Relaxed structures: R-3m Bi3Se4(0001) on Pm-3m TmAu(111)

4 cells of Bi3Se4(0001) on 3 of TmAu(111), with [11-20] along [1-21]; the film is strained by −0.7% and −0.7% in the plane and +1.1% along its normal. The learned potential PET-MAD placed the film on the substrate, for up to three pairs of terminations. DFT then relaxed up to 6 Å on each side of the interface, with the rest of the substrate held and the rest of the film rigid, and the same atoms of each slab alone.

The interface (18 Au, 12 Bi, 16 Se and 18 Tm atoms), relaxed in r2SCAN+rVV10:
64
Lattice="0 8.5966 0 -7.4449 -4.2983 0 0 0 38.4" pbc="T T F"
Au -2.482 -1.427 7.242
Au -4.964 2.871 7.242
Au 0 2.871 7.242
Tm -4.963 -2.862 7.865
Tm -2.481 1.437 7.865
Tm 0 5.735 7.865
Au -4.969 0.001 9.163
Au -0.005 0.001 9.163
Au -2.487 4.299 9.163
Tm -2.483 -1.431 10.093
Tm -4.964 2.868 10.093
Tm -0.001 2.868 10.093
Au -4.962 -2.862 10.884
Au -7.443 1.436 10.884
Au -2.48 1.436 10.884
Tm -4.963 0 12.206
Tm 0 0 12.206
Tm -2.482 4.298 12.206
Au -4.961 2.846 13.106
Au -7.433 -1.441 13.2
Au -2.49 -1.413 13.164
Tm -0.056 5.736 13.999
Tm -2.442 1.446 14.113
Tm -4.962 5.712 14.103
Au -4.877 -0.081 15.233
Au -7.439 -4.171 15.462
Au -2.549 4.235 15.454
Tm -5.017 2.778 16.044
Tm -7.409 -1.339 16.217
Tm -2.469 7.165 16.182
Au -0.056 5.813 16.74
Au -2.458 1.445 16.916
Au -4.963 5.701 16.897
Tm -7.342 -4.056 18.604
Tm -2.824 4.156 18.576
Se -5.339 2.502 18.729
Tm -4.632 -0.252 18.79
Se -2.061 6.929 18.94
Se -7.342 -1.087 18.975
Bi -2.137 1.527 20.586
Bi -4.973 5.407 20.975
Se -4.509 0.419 21.455
Bi -6.37 2.804 21.649
Bi -2.235 4.322 21.706
Se -7.054 4.293 24.142
Se -7.068 0.074 24.223
Se -3.326 6.532 24.243
Se -3.333 2.273 24.269
Bi -4.581 0.083 25.744
Bi -0.859 2.233 25.744
Bi -4.581 4.382 25.744
Bi -0.859 6.531 25.744
Se -5.821 -2.064 27.397
Se -2.098 0.085 27.397
Se -5.821 2.234 27.397
Se -2.098 4.384 27.397
Bi -7.057 0.09 29.393
Bi -3.335 2.239 29.393
Bi -7.057 4.388 29.393
Bi -3.335 6.537 29.393
Se -4.579 0.09 30.809
Se -0.857 2.239 30.809
Se -4.579 4.388 30.809
Se -0.857 6.537 30.809

The strained slab of R-3m Bi3Se4(0001) alone (12 Bi and 16 Se atoms), relaxed in r2SCAN+rVV10:
28
Lattice="0 8.5966 0 -7.4449 -4.2983 0 0 0 24" pbc="T T F"
Se -4.627 0.13 7.009
Se -0.904 2.279 7.009
Se -4.626 4.428 7.009
Se -0.904 6.577 7.009
Bi -5.919 -2.108 8.411
Bi -2.197 0.041 8.411
Bi -5.919 2.19 8.411
Bi -2.197 4.339 8.411
Se -7.114 0.121 10.375
Se -3.391 2.27 10.375
Se -7.114 4.42 10.375
Se -3.392 6.569 10.375
Bi -4.671 0.054 12.001
Bi -0.949 2.203 12.001
Bi -4.671 4.353 12.001
Bi -0.949 6.502 12.001
Se -5.911 -2.093 13.654
Se -2.188 0.056 13.654
Se -5.911 2.205 13.654
Se -2.188 4.354 13.654
Bi -7.147 0.061 15.65
Bi -3.425 2.21 15.65
Bi -7.147 4.359 15.65
Bi -3.425 6.508 15.65
Se -4.669 0.061 17.066
Se -0.947 2.21 17.066
Se -4.669 4.359 17.066
Se -0.947 6.508 17.066

The interface (18 Au, 12 Bi, 16 Se and 18 Tm atoms), relaxed in r2SCAN+rVV10:
64
Lattice="0 8.5966 0 -7.4449 -4.2983 0 0 0 38.4" pbc="T T F"
Tm -4.971 0.003 7.425
Tm -0.008 0.003 7.425
Tm -2.49 4.301 7.425
Au -2.489 -1.429 8.463
Au -4.971 2.869 8.463
Au -0.007 2.869 8.463
Tm -4.968 -2.865 9.478
Tm -2.486 1.433 9.478
Tm -0.005 5.732 9.478
Au -4.967 0 10.377
Au -0.004 0 10.377
Au -2.486 4.299 10.377
Tm -2.481 -1.433 11.579
Tm -4.963 2.865 11.579
Tm 0.001 2.865 11.579
Au -4.963 -2.865 12.693
Au -2.482 1.433 12.693
Au 0 5.731 12.693
Tm -4.979 -0.032 13.467
Tm -0.016 0.025 13.465
Tm -2.473 4.316 13.509
Au -5.08 2.823 14.627
Au -2.496 -1.334 14.824
Au -7.295 -1.525 14.873
Tm -2.55 1.523 15.61
Tm -0.066 5.737 15.629
Tm -4.837 5.598 15.771
Au -4.987 -0.074 16.187
Au -0.016 0.063 16.195
Au -2.329 4.208 16.346
Tm -7.335 -1.462 17.942
Tm -2.358 -0.919 18.004
Tm -5.485 2.406 18.217
Au -2.613 2.006 18.517
Au -3.77 4.987 18.54
Au -0.65 5.52 18.585
Se -7.179 -4.053 18.909
Se -4.972 -0.393 18.912
Se -0.729 3.586 20.59
Se -4.481 2.79 20.704
Bi -2.585 6.05 20.981
Bi -1.716 0.378 21.125
Bi -5.618 -1.057 21.627
Bi -6.132 4.445 22.133
Se -7.213 -1.997 24.208
Se -3.478 0.1 24.172
Se -7.237 2.215 24.211
Se -3.542 4.398 24.216
Bi -4.747 -2.049 25.737
Bi -1.025 0.1 25.737
Bi -4.747 2.249 25.737
Bi -1.025 4.398 25.737
Se -5.987 0.102 27.39
Se -2.265 2.251 27.39
Se -5.987 4.4 27.39
Se -2.265 6.55 27.39
Bi -7.224 -2.043 29.386
Bi -3.501 0.106 29.386
Bi -7.224 2.256 29.386
Bi -3.501 4.405 29.386
Se -4.746 -2.042 30.802
Se -1.023 0.107 30.802
Se -4.746 2.256 30.802
Se -1.023 4.405 30.802
